Relaxed structures: Fd-3m Si(111) on P63/m Si3N4(0001)

4 cells of Si(111) on 1 of Si3N4(0001), with [1-10] along [11-20]; the film is strained by −1.1% and −1.1% in the plane and +0.6% along its normal. The learned potential PET-MAD placed the film on the substrate, for up to three pairs of terminations. DFT then relaxed up to 6 Å on each side of the interface, with the rest of the substrate held and the rest of the film rigid, and the same atoms of each slab alone.

The strained slab of Fd-3m Si(111) alone (H4Si64), relaxed in r2SCAN+rVV10:
68
Lattice="7.5971 0 0 -3.7985 6.5793 0 0 0 38.4" pbc="T T F"
Si 1.883 1.106 7.126
Si 5.683 1.105 7.14
Si -0.015 4.394 7.134
Si 3.782 4.395 7.121
Si 3.781 0.009 7.766
Si 7.584 0.007 7.767
Si 1.886 3.298 7.767
Si 5.681 3.301 7.766
Si 1.896 3.285 10.14
Si 5.695 3.286 10.139
Si -0.003 6.575 10.139
Si 3.796 6.575 10.139
Si -0.003 2.189 10.928
Si 3.796 2.189 10.928
Si -1.902 5.479 10.928
Si 1.896 5.479 10.928
Si -0.003 2.188 13.287
Si 3.796 2.188 13.287
Si -1.902 5.478 13.287
Si 1.897 5.478 13.287
Si 1.896 1.092 14.089
Si 5.695 1.092 14.089
Si -0.003 4.381 14.089
Si 3.796 4.381 14.089
Si 1.896 1.092 16.442
Si 5.695 1.092 16.442
Si -0.003 4.381 16.442
Si 3.796 4.381 16.442
Si 1.897 3.285 17.245
Si 5.695 3.285 17.245
Si -0.003 6.575 17.245
Si 3.796 6.575 17.245
Si 1.897 3.285 19.598
Si 5.695 3.285 19.598
Si -0.003 6.574 19.598
Si 3.796 6.574 19.598
Si -0.003 2.188 20.4
Si 3.796 2.188 20.4
Si -1.902 5.478 20.4
Si 1.896 5.478 20.4
Si -0.003 2.188 22.753
Si 3.796 2.188 22.753
Si -1.902 5.478 22.753
Si 1.897 5.478 22.753
Si 1.896 1.092 23.555
Si 5.695 1.092 23.555
Si -0.003 4.381 23.555
Si 3.796 4.381 23.555
Si 1.906 1.095 25.901
Si 5.705 1.095 25.901
Si 0.007 4.384 25.901
Si 3.805 4.384 25.901
Si -1.893 3.288 26.698
Si 1.906 3.288 26.698
Si -3.792 6.578 26.698
Si 0.007 6.578 26.698
Si -1.893 3.288 29.045
Si 1.906 3.288 29.045
Si -3.792 6.578 29.045
Si 0.007 6.578 29.045
Si 0.007 2.193 29.82
Si 3.806 2.193 29.82
Si -1.892 5.482 29.82
Si 1.907 5.482 29.82
H 0.01 2.195 31.314
H 3.809 2.195 31.314
H -1.889 5.484 31.314
H 1.91 5.484 31.314
